Relaxed surfaces of Pt2Cu2Be (I4/mmm)

Miller indices refer to the conventional cell with roughly a = 2.8 Å, c = 16.1 Å. A slab's termination, or an adsorbate's site, needn't be the most stable one. Unless it was free, the lattice is the bulk crystal's, which may come from another functional.

A (110) slab (5 Be, 10 Cu and 10 Pt atoms), relaxed in r2SCAN:
25
Lattice="3.9366 0 0 -1.9683 7.8579 0 0 0 22.0932" pbc="T T F"
Be 0 0 7.165
Pt 1.968 1.394 7.154
Cu 0 3.155 7.154
Cu 1.968 4.703 7.154
Pt 0 6.464 7.154
Be 1.968 0 9.068
Pt 0 1.428 9.1
Cu 1.968 3.197 9.051
Cu 0 4.661 9.051
Pt 1.969 6.43 9.1
Be 0 0 11.047
Pt 1.968 1.433 11.047
Cu 0 3.215 11.047
Cu 1.968 4.643 11.047
Pt 0.001 6.425 11.047
Be 1.968 0 13.025
Pt 0 1.428 12.993
Cu 1.968 3.197 13.042
Cu 0 4.661 13.042
Pt 1.969 6.43 12.993
Be 0 0 14.929
Pt 1.968 1.394 14.939
Cu 0 3.155 14.939
Cu 1.968 4.703 14.939
Pt 0 6.464 14.939

A (110) slab with H2O added as an adsorbate (10 Be, 20 Cu, 2 H, 1 O and 20 Pt atoms), relaxed in r2SCAN with the first 30 atoms held:
53
Lattice="7.8732 0 0 -1.9683 7.8579 0 0 0 22.0932" pbc="T T F"
Be 0 0 5.915
Be 3.937 0 5.915
Pt 1.968 1.394 5.904
Pt 5.905 1.394 5.904
Cu 0 3.155 5.904
Cu 3.937 3.155 5.904
Cu 1.968 4.703 5.904
Cu 5.905 4.703 5.904
Pt 0 6.464 5.904
Pt 3.937 6.464 5.904
Be 1.968 0 7.818
Be 5.905 0 7.818
Cu 1.968 3.197 7.801
Cu 5.905 3.197 7.801
Cu 0 4.661 7.801
Cu 3.937 4.661 7.801
Pt 0 1.428 7.85
Pt 3.936 1.428 7.85
Pt 1.969 6.43 7.85
Pt 5.905 6.43 7.85
Be 0 0 9.797
Be 3.937 0 9.797
Pt 1.968 1.433 9.797
Pt 5.904 1.433 9.797
Cu 0 3.215 9.797
Cu 3.937 3.215 9.797
Cu 1.968 4.643 9.797
Cu 5.905 4.643 9.797
Pt 0.001 6.425 9.797
Pt 3.937 6.425 9.797
Pt 3.936 1.427 11.725
Pt 1.969 6.431 11.725
Be 1.962 0.005 11.761
Be 5.912 0.004 11.762
Pt -0.001 1.414 11.774
Cu 1.964 3.199 11.78
Cu 5.909 3.191 11.781
Cu -0.007 4.661 11.78
Cu 3.944 4.659 11.772
Pt 5.907 6.45 11.78
Pt 1.997 1.405 13.671
Pt 5.873 1.395 13.674
Cu -0.003 3.151 13.682
Cu 3.94 3.172 13.68
Cu 1.962 4.692 13.686
Cu 5.911 4.699 13.677
Pt 0.03 6.45 13.673
Pt 3.911 6.439 13.671
Be 1.969 7.851 13.674
Be -0.003 0.052 14.042
O 5.916 7.764 15.776
H 5.164 7.181 15.988
H -1.145 7.264 15.978

A (110) slab with H2O added as an adsorbate (10 Be, 20 Cu, 2 H, 1 O and 20 Pt atoms), relaxed in r2SCAN with the first 30 atoms held:
53
Lattice="7.8732 0 0 -1.9683 7.8579 0 0 0 22.0932" pbc="T T F"
Be 0 0 5.915
Be 3.937 0 5.915
Pt 1.968 1.394 5.904
Pt 5.905 1.394 5.904
Cu 0 3.155 5.904
Cu 3.937 3.155 5.904
Cu 1.968 4.703 5.904
Cu 5.905 4.703 5.904
Pt 0 6.464 5.904
Pt 3.937 6.464 5.904
Be 1.968 0 7.818
Be 5.905 0 7.818
Cu 1.968 3.197 7.801
Cu 5.905 3.197 7.801
Cu 0 4.661 7.801
Cu 3.937 4.661 7.801
Pt 0 1.428 7.85
Pt 3.936 1.428 7.85
Pt 1.969 6.43 7.85
Pt 5.905 6.43 7.85
Be 0 0 9.797
Be 3.937 0 9.797
Pt 1.968 1.433 9.797
Pt 5.904 1.433 9.797
Cu 0 3.215 9.797
Cu 3.937 3.215 9.797
Cu 1.968 4.643 9.797
Cu 5.905 4.643 9.797
Pt 0.001 6.425 9.797
Pt 3.937 6.425 9.797
Pt 0.002 1.427 11.737
Pt 3.933 1.414 11.738
Pt 5.905 6.432 11.732
Be 5.898 0 11.766
Cu 1.972 3.229 11.82
Cu 5.9 3.193 11.783
Cu -0.008 4.665 11.796
Cu 3.944 4.665 11.8
Pt 1.97 6.395 11.772
Be 0.007 7.85 11.755
Be 0.005 0.027 13.689
Pt 1.971 1.402 13.683
Pt 5.899 1.402 13.691
Cu -0.018 3.139 13.666
Cu 3.953 3.143 13.673
Cu 5.906 4.701 13.68
Pt -0.029 6.487 13.685
Pt 3.97 6.494 13.683
Be 1.964 7.857 13.671
Cu 1.976 4.718 13.805
H 1.657 3.448 16.035
O 1.862 4.39 15.95
H 1.065 4.857 16.232

A (110) slab (10 Be, 20 Cu and 20 Pt atoms), relaxed in r2SCAN with the first 30 atoms held:
50
Lattice="7.8732 0 0 -1.9683 7.8579 0 0 0 22.0932" pbc="T T F"
Be 0 0 5.915
Be 3.937 0 5.915
Pt 1.968 1.394 5.904
Pt 5.905 1.394 5.904
Cu 0 3.155 5.904
Cu 3.937 3.155 5.904
Cu 1.968 4.703 5.904
Cu 5.905 4.703 5.904
Pt 0 6.464 5.904
Pt 3.937 6.464 5.904
Be 1.968 0 7.818
Be 5.905 0 7.818
Cu 1.968 3.197 7.801
Cu 5.905 3.197 7.801
Cu 0 4.661 7.801
Cu 3.937 4.661 7.801
Pt 0 1.428 7.85
Pt 3.936 1.428 7.85
Pt 1.969 6.43 7.85
Pt 5.905 6.43 7.85
Be 0 0 9.797
Be 3.937 0 9.797
Pt 1.968 1.433 9.797
Pt 5.904 1.433 9.797
Cu 0 3.215 9.797
Cu 3.937 3.215 9.797
Cu 1.968 4.643 9.797
Cu 5.905 4.643 9.797
Pt 0.001 6.425 9.797
Pt 3.937 6.425 9.797
Pt -0.001 1.429 11.743
Pt 3.936 1.428 11.744
Pt 1.969 6.429 11.744
Pt 5.906 6.43 11.744
Be 1.969 0 11.774
Be 5.904 0 11.774
Cu 1.968 3.197 11.792
Cu 5.904 3.197 11.792
Cu 0 4.661 11.792
Cu 3.938 4.661 11.791
Be 0 0.001 13.677
Be 3.937 0 13.678
Pt 1.968 1.392 13.689
Pt 5.903 1.392 13.69
Cu 0.001 3.155 13.689
Cu 3.937 3.157 13.688
Cu 1.967 4.703 13.689
Cu 5.905 4.701 13.688
Pt 0.002 6.466 13.689
Pt 3.937 6.465 13.689

A (110) slab with NH3 added as an adsorbate (10 Be, 20 Cu, 3 H, 1 N and 20 Pt atoms), relaxed in r2SCAN with the first 30 atoms held:
54
Lattice="7.8732 0 0 -1.9683 7.8579 0 0 0 22.0932" pbc="T T F"
Be 0 0 5.915
Be 3.937 0 5.915
Pt 1.968 1.394 5.904
Pt 5.905 1.394 5.904
Cu 0 3.155 5.904
Cu 3.937 3.155 5.904
Cu 1.968 4.703 5.904
Cu 5.905 4.703 5.904
Pt 0 6.464 5.904
Pt 3.937 6.464 5.904
Be 1.968 0 7.818
Be 5.905 0 7.818
Cu 1.968 3.197 7.801
Cu 5.905 3.197 7.801
Cu 0 4.661 7.801
Cu 3.937 4.661 7.801
Pt 0 1.428 7.85
Pt 3.936 1.428 7.85
Pt 1.969 6.43 7.85
Pt 5.905 6.43 7.85
Be 0 0 9.797
Be 3.937 0 9.797
Pt 1.968 1.433 9.797
Pt 5.904 1.433 9.797
Cu 0 3.215 9.797
Cu 3.937 3.215 9.797
Cu 1.968 4.643 9.797
Cu 5.905 4.643 9.797
Pt 0.001 6.425 9.797
Pt 3.937 6.425 9.797
Pt -0.006 1.426 11.742
Pt 3.933 1.419 11.735
Cu 1.964 3.194 11.773
Cu 5.9 3.19 11.781
Cu -0.004 4.672 11.812
Cu 3.936 4.672 11.79
Pt 1.932 6.428 11.752
Pt 5.945 6.432 11.752
Be -0.004 7.834 11.809
Be 3.938 7.838 11.774
Be 1.959 7.856 13.639
Pt 1.959 1.405 13.682
Pt 5.896 1.386 13.694
Cu 3.93 3.143 13.68
Cu -0.019 3.152 13.694
Cu 1.974 4.673 13.666
Cu 5.869 4.673 13.68
Pt 3.926 6.468 13.686
Be 5.889 7.855 13.66
Pt -0.043 6.432 13.833
N 0.17 6.413 16.039
H 1.132 6.232 16.3
H -0.099 7.323 16.394
H -0.425 5.705 16.451

A (110) slab with NH3 added as an adsorbate (10 Be, 20 Cu, 3 H, 1 N and 20 Pt atoms), relaxed in r2SCAN with the first 30 atoms held:
54
Lattice="7.8732 0 0 -1.9683 7.8579 0 0 0 22.0932" pbc="T T F"
Be 0 0 5.915
Be 3.937 0 5.915
Pt 1.968 1.394 5.904
Pt 5.905 1.394 5.904
Cu 0 3.155 5.904
Cu 3.937 3.155 5.904
Cu 1.968 4.703 5.904
Cu 5.905 4.703 5.904
Pt 0 6.464 5.904
Pt 3.937 6.464 5.904
Be 1.968 0 7.818
Be 5.905 0 7.818
Cu 1.968 3.197 7.801
Cu 5.905 3.197 7.801
Cu 0 4.661 7.801
Cu 3.937 4.661 7.801
Pt 0 1.428 7.85
Pt 3.936 1.428 7.85
Pt 1.969 6.43 7.85
Pt 5.905 6.43 7.85
Be 0 0 9.797
Be 3.937 0 9.797
Pt 1.968 1.433 9.797
Pt 5.904 1.433 9.797
Cu 0 3.215 9.797
Cu 3.937 3.215 9.797
Cu 1.968 4.643 9.797
Cu 5.905 4.643 9.797
Pt 0.001 6.425 9.797
Pt 3.937 6.425 9.797
Pt 3.936 1.426 11.725
Pt 1.97 6.432 11.725
Be 1.96 0 11.761
Be 5.914 0 11.76
Pt 0 1.41 11.779
Cu 1.962 3.2 11.775
Cu 5.911 3.193 11.778
Cu -0.006 4.665 11.778
Cu 3.943 4.659 11.776
Pt 5.906 6.448 11.779
Be 3.937 0 13.669
Pt 1.996 1.416 13.67
Pt 5.875 1.405 13.672
Cu -0.005 3.156 13.677
Cu 3.943 3.17 13.686
Cu 1.964 4.688 13.685
Cu 5.91 4.702 13.678
Pt 3.909 6.443 13.67
Pt 0.03 6.454 13.672
Be 7.871 0 14.087
N 0.004 0.002 15.867
H 7.425 0.842 16.221
H 5.409 7.05 16.225
H -1.007 7.834 16.215

A (110) slab with NH3 added as an adsorbate (10 Be, 20 Cu, 3 H, 1 N and 20 Pt atoms), relaxed in r2SCAN with the first 30 atoms held:
54
Lattice="7.8732 0 0 -1.9683 7.8579 0 0 0 22.0932" pbc="T T F"
Be 0 0 5.915
Be 3.937 0 5.915
Pt 1.968 1.394 5.904
Pt 5.905 1.394 5.904
Cu 0 3.155 5.904
Cu 3.937 3.155 5.904
Cu 1.968 4.703 5.904
Cu 5.905 4.703 5.904
Pt 0 6.464 5.904
Pt 3.937 6.464 5.904
Be 1.968 0 7.818
Be 5.905 0 7.818
Cu 1.968 3.197 7.801
Cu 5.905 3.197 7.801
Cu 0 4.661 7.801
Cu 3.937 4.661 7.801
Pt 0 1.428 7.85
Pt 3.936 1.428 7.85
Pt 1.969 6.43 7.85
Pt 5.905 6.43 7.85
Be 0 0 9.797
Be 3.937 0 9.797
Pt 1.968 1.433 9.797
Pt 5.904 1.433 9.797
Cu 0 3.215 9.797
Cu 3.937 3.215 9.797
Cu 1.968 4.643 9.797
Cu 5.905 4.643 9.797
Pt 0.001 6.425 9.797
Pt 3.937 6.425 9.797
Pt 0.003 1.43 11.737
Pt 3.931 1.411 11.733
Pt 5.906 6.432 11.728
Be 5.896 0.002 11.76
Cu 1.972 3.245 11.83
Cu 5.899 3.19 11.783
Cu -0.012 4.662 11.802
Cu 3.949 4.668 11.797
Pt 1.968 6.379 11.786
Be 0.008 7.848 11.758
Be 0.002 0.037 13.692
Be 3.931 0.003 13.66
Pt 1.975 1.407 13.677
Pt 5.894 1.402 13.693
Cu -0.022 3.133 13.673
Cu 3.956 3.142 13.662
Cu 5.903 4.7 13.682
Pt -0.045 6.493 13.687
Pt 3.981 6.499 13.681
Cu 1.968 4.713 13.865
N 1.971 4.552 15.914
H 1.999 3.586 16.221
H 1.136 4.988 16.291
H 2.778 5.037 16.293
